Relaxed structures from a DFT study of the Σ5 (310)[001] symmetric tilt grain boundary in diamond-cubic Si

They can include metastable forms and reference structures, such as a clean host or a free molecule. Learned potentials proposed many of the starting structures, and made any amorphous part.

One form of the boundary (Si72), relaxed in r2SCAN:
72
Lattice="5.4442 0 0 0 8.6081 0 0 0 31.271" pbc="T T T"
Si 3.81 2.152 0.458
Si 2.416 6.456 0.458
Si 5.157 3.897 1.302
Si 1.06 8.16 1.344
Si 2.442 1.281 2.162
Si 3.771 5.59 2.2
Si 1.098 3.022 2.985
Si 5.128 7.309 3.061
Si 3.789 0.458 3.909
Si 2.437 4.693 3.955
Si 5.188 2.222 4.705
Si 1.025 6.388 4.765
Si 2.347 8.135 5.534
Si 3.827 3.876 5.718
Si 1.071 1.278 6.385
Si 5.135 5.665 6.583
Si 3.707 7.442 7.29
Si 2.911 2.428 7.366
Si 4.717 0.876 7.891
Si 0.728 5.18 8.661
Si 2.533 6.732 9.186
Si 1.737 3.138 9.261
Si 0.309 1.361 9.968
Si 4.373 5.582 10.166
Si 1.617 8.18 10.833
Si 3.097 3.831 11.017
Si 4.419 2.084 11.786
Si 0.256 6.526 11.847
Si 3.007 0.389 12.596
Si 1.656 4.762 12.643
Si 0.316 3.005 13.49
Si 4.346 7.326 13.566
Si 1.673 1.286 14.351
Si 3.002 5.585 14.39
Si 4.384 3.856 15.207
Si 0.288 8.201 15.249
Si 3.028 2.152 16.093
Si 1.634 6.456 16.093
Si 0.288 4.711 16.938
Si 4.384 0.448 16.98
Si 1.673 3.018 17.836
Si 3.002 7.327 17.797
Si 4.346 5.586 18.621
Si 0.316 1.299 18.697
Si 1.656 8.15 19.544
Si 3.007 3.915 19.591
Si 0.256 6.387 20.34
Si 4.419 2.22 20.4
Si 3.097 0.473 21.17
Si 1.617 4.732 21.354
Si 4.373 7.33 22.021
Si 0.309 2.943 22.218
Si 1.737 1.166 22.926
Si 2.533 6.18 23.001
Si 0.728 7.732 23.526
Si 4.717 3.428 24.296
Si 2.911 1.876 24.821
Si 3.707 5.47 24.897
Si 5.135 7.247 25.604
Si 1.071 3.026 25.801
Si 3.827 0.428 26.469
Si 2.347 4.777 26.653
Si 1.025 6.524 27.422
Si 5.188 2.082 27.482
Si 2.437 8.219 28.231
Si 3.789 3.846 28.278
Si 5.128 5.603 29.126
Si 1.098 1.282 29.202
Si 2.442 3.023 30.025
Si 3.771 7.322 29.986
Si 1.06 4.752 30.843
Si 5.157 0.407 30.885

One form of the boundary (Si72), relaxed in r2SCAN:
72
Lattice="5.4442 0 0 0 8.6081 0 0 0 31.1104" pbc="T T T"
Si 3.366 0 0.452
Si 2.078 4.304 0.452
Si 4.742 1.715 1.3
Si 0.702 6.019 1.3
Si 3.421 3.453 2.184
Si 2.023 7.757 2.184
Si 0.624 0.852 3.048
Si 4.821 5.156 3.048
Si 1.99 2.583 3.841
Si 3.454 6.887 3.841
Si 4.726 0.001 4.819
Si 0.718 4.305 4.819
Si 3.265 1.735 5.586
Si 2.179 6.039 5.586
Si 4.647 3.413 6.436
Si 0.797 7.717 6.436
Si 1.907 0.932 7.371
Si 3.537 5.236 7.371
Si 0 2.173 8.229
Si 0 6.477 8.229
Si 3.537 0.932 9.088
Si 1.907 5.236 9.088
Si 0.797 3.413 10.023
Si 4.647 7.717 10.023
Si 2.179 1.735 10.873
Si 3.265 6.039 10.873
Si 0.718 0.001 11.64
Si 4.726 4.305 11.64
Si 3.454 2.583 12.618
Si 1.99 6.887 12.618
Si 4.821 0.852 13.411
Si 0.624 5.156 13.411
Si 2.023 3.453 14.275
Si 3.421 7.757 14.275
Si 0.702 1.715 15.159
Si 4.742 6.019 15.159
Si 2.078 0 16.007
Si 3.366 4.304 16.007
Si 4.742 2.589 16.855
Si 0.702 6.893 16.855
Si 3.421 0.851 17.739
Si 2.023 5.155 17.739
Si 0.624 3.452 18.603
Si 4.821 7.756 18.603
Si 1.99 1.721 19.396
Si 3.454 6.025 19.396
Si 4.726 4.303 20.374
Si 0.718 8.607 20.374
Si 3.265 2.569 21.141
Si 2.179 6.873 21.141
Si 4.647 0.891 21.991
Si 0.797 5.195 21.991
Si 1.907 3.372 22.926
Si 3.537 7.676 22.926
Si 0 2.131 23.785
Si 0 6.435 23.785
Si 3.537 3.372 24.643
Si 1.907 7.676 24.643
Si 0.797 0.891 25.578
Si 4.647 5.195 25.578
Si 2.179 2.569 26.428
Si 3.265 6.873 26.428
Si 0.718 4.303 27.195
Si 4.726 8.607 27.195
Si 3.454 1.721 28.173
Si 1.99 6.025 28.173
Si 4.821 3.452 28.966
Si 0.624 7.756 28.966
Si 2.023 0.851 29.83
Si 3.421 5.155 29.83
Si 0.702 2.589 30.714
Si 4.742 6.893 30.714

The boundary's supercell (Si144), relaxed in r2SCAN:
144
Lattice="5.4442 8.6081 0 -5.4442 8.6081 0 0 0 31.271" pbc="T T T"
Si -3.029 6.458 0.456
Si 2.416 6.458 0.456
Si -1.633 10.761 0.456
Si 3.811 10.761 0.456
Si -0.288 3.9 1.299
Si -4.384 8.163 1.343
Si 1.061 8.163 1.344
Si -0.288 12.509 1.299
Si -1.673 5.594 2.198
Si -3.003 9.894 2.16
Si 2.441 9.894 2.16
Si -1.673 14.203 2.198
Si 1.097 3.028 2.984
Si 1.097 11.636 2.984
Si -0.318 7.314 3.059
Si -0.318 15.923 3.06
Si -1.658 9.072 3.907
Si 3.787 9.073 3.907
Si 2.434 4.702 3.954
Si 2.434 13.31 3.954
Si -0.259 2.23 4.702
Si -0.259 10.838 4.702
Si 1.024 6.398 4.764
Si 1.024 15.006 4.764
Si -3.1 8.146 5.533
Si 2.344 8.146 5.533
Si -1.619 3.887 5.715
Si -1.619 12.494 5.715
Si -4.377 9.898 6.385
Si 1.067 9.898 6.384
Si -0.313 5.677 6.581
Si -0.313 14.284 6.581
Si -1.74 7.454 7.289
Si 3.704 7.454 7.289
Si -2.537 11.049 7.364
Si 2.907 11.049 7.364
Si -0.732 9.499 7.889
Si 4.712 9.498 7.889
Si 0.722 5.193 8.659
Si 0.722 13.802 8.659
Si -2.916 6.744 9.184
Si 2.528 6.743 9.184
Si 1.731 3.149 9.259
Si 1.732 11.758 9.259
Si 0.305 1.371 9.967
Si 0.305 9.979 9.967
Si -1.076 5.593 10.164
Si -1.076 14.2 10.164
Si -3.833 8.189 10.833
Si 1.612 8.189 10.833
Si -2.351 3.839 11.015
Si -2.351 12.447 11.015
Si -1.03 2.092 11.784
Si 0.253 6.532 11.845
Si -1.03 10.7 11.785
Si 0.253 15.139 11.845
Si 1.652 4.767 12.64
Si -2.439 9.003 12.594
Si 3.005 9.003 12.594
Si 1.652 13.374 12.641
Si 0.314 3.008 13.488
Si 0.314 11.616 13.488
Si -1.1 7.33 13.564
Si 4.343 7.33 13.564
Si -3.774 9.897 14.35
Si 1.67 9.896 14.35
Si -2.444 5.587 14.387
Si 3 5.587 14.387
Si -1.062 3.857 15.205
Si -5.158 8.202 15.248
Si 0.287 8.201 15.248
Si -1.063 12.465 15.205
Si -3.811 6.456 16.091
Si 1.633 6.455 16.092
Si -2.416 10.758 16.091
Si 3.029 10.758 16.091
Si 0.288 4.708 16.935
Si 0.288 13.316 16.935
Si -1.061 9.053 16.979
Si 4.384 9.053 16.979
Si 1.673 3.014 17.834
Si -2.441 7.322 17.796
Si 3.003 7.322 17.795
Si 1.673 11.622 17.833
Si -1.097 5.58 18.619
Si -1.097 14.188 18.619
Si 0.318 1.293 18.695
Si 0.318 9.902 18.695
Si -3.787 8.143 19.543
Si 1.658 8.144 19.542
Si -2.434 3.906 19.589
Si -2.434 12.514 19.589
Si 0.259 6.379 20.337
Si 0.259 14.986 20.338
Si -1.024 2.21 20.4
Si -1.024 10.818 20.399
Si -2.344 9.07 21.168
Si 3.1 9.07 21.168
Si 1.619 4.722 21.35
Si 1.619 13.33 21.35
Si -1.067 7.318 22.02
Si 4.377 7.318 22.02
Si 0.313 2.932 22.216
Si 0.313 11.539 22.216
Si -3.704 9.763 22.924
Si 1.74 9.762 22.924
Si -2.907 6.167 22.999
Si 2.537 6.167 22.999
Si -4.712 7.718 23.524
Si 0.732 7.717 23.525
Si -0.722 3.414 24.295
Si -0.722 12.023 24.294
Si -2.528 10.473 24.819
Si 2.916 10.472 24.819
Si -1.732 5.458 24.895
Si -1.731 14.067 24.895
Si -0.305 7.237 25.602
Si -0.305 15.845 25.602
Si 1.076 3.016 25.8
Si 1.076 11.623 25.799
Si -1.612 9.027 26.468
Si 3.833 9.027 26.469
Si 2.351 4.769 26.65
Si 2.351 13.377 26.65
Si 1.03 6.516 27.42
Si 1.03 15.124 27.42
Si -0.253 2.077 27.481
Si -0.253 10.684 27.48
Si -3.005 8.213 28.229
Si 2.439 8.213 28.229
Si -1.652 3.842 28.277
Si -1.652 12.45 28.276
Si -0.314 5.601 29.124
Si -0.314 14.208 29.123
Si -4.343 9.886 29.2
Si 1.1 9.886 29.2
Si -1.67 7.32 29.985
Si 3.774 7.319 29.985
Si -3 11.63 30.022
Si 2.444 11.629 30.023
Si 1.063 4.751 30.841
Si 1.062 13.36 30.84
Si -0.287 9.015 30.884
Si 5.158 9.015 30.883

The cleaved cell (Si72), relaxed in r2SCAN:
72
Lattice="5.4442 0 0 0 8.6081 0 0 0 44.271" pbc="T T F"
Si 0.717 5.164 6.75
Si 1.32 3.249 7.89
Si 2.278 6.528 7.851
Si 0.071 1.262 8.002
Si 4.399 5.599 8.286
Si 1.535 8.331 9.129
Si 3.144 3.812 9.201
Si 4.471 2.073 9.986
Si 0.234 6.526 10.043
Si 1.648 4.759 10.84
Si 3.015 0.426 10.85
Si 0.312 3.005 11.716
Si 4.344 7.342 11.79
Si 1.678 1.306 12.6
Si 3.002 5.592 12.599
Si 4.384 3.866 13.43
Si 0.294 8.207 13.475
Si 3.034 2.165 14.333
Si 1.636 6.46 14.312
Si 4.387 0.452 15.205
Si 0.287 4.719 15.161
Si 3.006 7.329 16.019
Si 1.673 3.027 16.066
Si 4.35 5.591 16.848
Si 0.319 1.303 16.922
Si 3.01 3.92 17.819
Si 1.658 8.152 17.766
Si 4.419 2.22 18.624
Si 0.259 6.39 18.567
Si 3.099 0.472 19.393
Si 1.619 4.734 19.58
Si 4.375 7.33 20.248
Si 0.31 2.943 20.441
Si 1.737 1.165 21.148
Si 2.535 6.18 21.229
Si 0.729 7.73 21.753
Si 4.719 3.426 22.518
Si 2.913 1.876 23.042
Si 3.71 5.469 23.123
Si 5.137 7.247 23.83
Si 1.072 3.025 24.023
Si 3.828 0.43 24.691
Si 2.348 4.776 24.878
Si 1.028 6.524 25.647
Si 5.188 2.086 25.704
Si 3.79 3.848 26.505
Si 2.437 8.224 26.452
Si 5.129 5.607 27.349
Si 1.097 1.287 27.423
Si 3.775 7.331 28.204
Si 2.441 3.025 28.252
Si 5.16 0.415 29.11
Si 1.061 4.756 29.066
Si 2.414 6.469 29.938
Si 3.811 2.156 29.959
Si 5.154 3.903 30.796
Si 1.063 8.17 30.841
Si 2.445 1.288 31.672
Si 3.77 5.61 31.671
Si 1.104 3.038 32.481
Si 5.136 7.309 32.555
Si 3.8 0.455 33.431
Si 2.433 4.73 33.421
Si 5.214 2.222 34.227
Si 0.977 6.377 34.284
Si 3.912 4.027 35.142
Si 2.304 8.116 35.069
Si 1.049 1.295 35.985
Si 5.376 5.566 36.269
Si 3.169 2.224 36.42
Si 4.127 7.553 36.381
Si 4.731 0.859 37.521

The cleaved cell (Si72, net moment 0.5 μB), relaxed in r2SCAN:
72
Lattice="5.4442 0 0 0 8.6081 0 0 0 44.271" pbc="T T F"
Si 0.734 1.706 6.473
Si 2.295 3.077 7.567
Si 1.329 8.408 7.628
Si 0.079 6.423 7.739
Si 4.412 2.142 8.006
Si 1.555 4.879 8.845
Si 3.15 0.369 8.942
Si 4.482 7.243 9.723
Si 0.253 3.07 9.756
Si 1.663 1.318 10.59
Si 3.034 5.58 10.567
Si 4.369 3.885 11.5
Si 0.318 8.175 11.459
Si 3.025 2.16 12.347
Si 1.683 6.458 12.303
Si 4.398 0.436 13.187
Si 0.317 4.736 13.186
Si 3.029 7.32 14.025
Si 1.68 3.026 14.087
Si 0.322 1.296 14.917
Si 4.374 5.594 14.869
Si 3.031 3.917 15.83
Si 1.671 8.15 15.765
Si 4.435 2.214 16.631
Si 0.278 6.392 16.584
Si 3.111 0.47 17.397
Si 1.638 4.733 17.59
Si 4.39 7.332 18.26
Si 0.328 2.94 18.447
Si 1.754 1.164 19.156
Si 2.551 6.179 19.239
Si 0.744 7.73 19.764
Si 4.735 3.423 20.526
Si 2.93 1.873 21.05
Si 3.727 5.467 21.131
Si 5.154 7.245 21.84
Si 1.089 3.021 22.031
Si 3.845 0.427 22.7
Si 2.364 4.774 22.884
Si 5.205 2.082 23.714
Si 1.044 6.521 23.657
Si 3.805 3.847 24.509
Si 2.454 8.219 24.46
Si 1.116 1.281 25.433
Si 5.143 5.603 25.36
Si 3.787 7.326 26.216
Si 2.459 3.025 26.255
Si 5.177 0.407 27.118
Si 1.076 4.753 27.077
Si 3.831 2.154 27.954
Si 2.427 6.465 27.955
Si 5.171 3.897 28.808
Si 1.074 8.166 28.859
Si 2.469 1.287 29.659
Si 3.785 5.601 29.69
Si 1.127 3.024 30.484
Si 5.132 7.311 30.575
Si 3.797 0.469 31.418
Si 2.444 4.722 31.438
Si 5.222 2.217 32.204
Si 1.027 6.401 32.289
Si 2.321 8.18 33.037
Si 3.859 3.882 33.145
Si 1.059 1.318 33.958
Si 5.123 5.658 34.092
Si 2.93 2.486 34.81
Si 3.675 7.416 34.752
Si 4.636 0.873 35.33
Si 0.516 5.204 36.285
Si 2.503 6.405 36.5
Si 2.448 3.933 36.561
Si 3.993 5.163 37.798
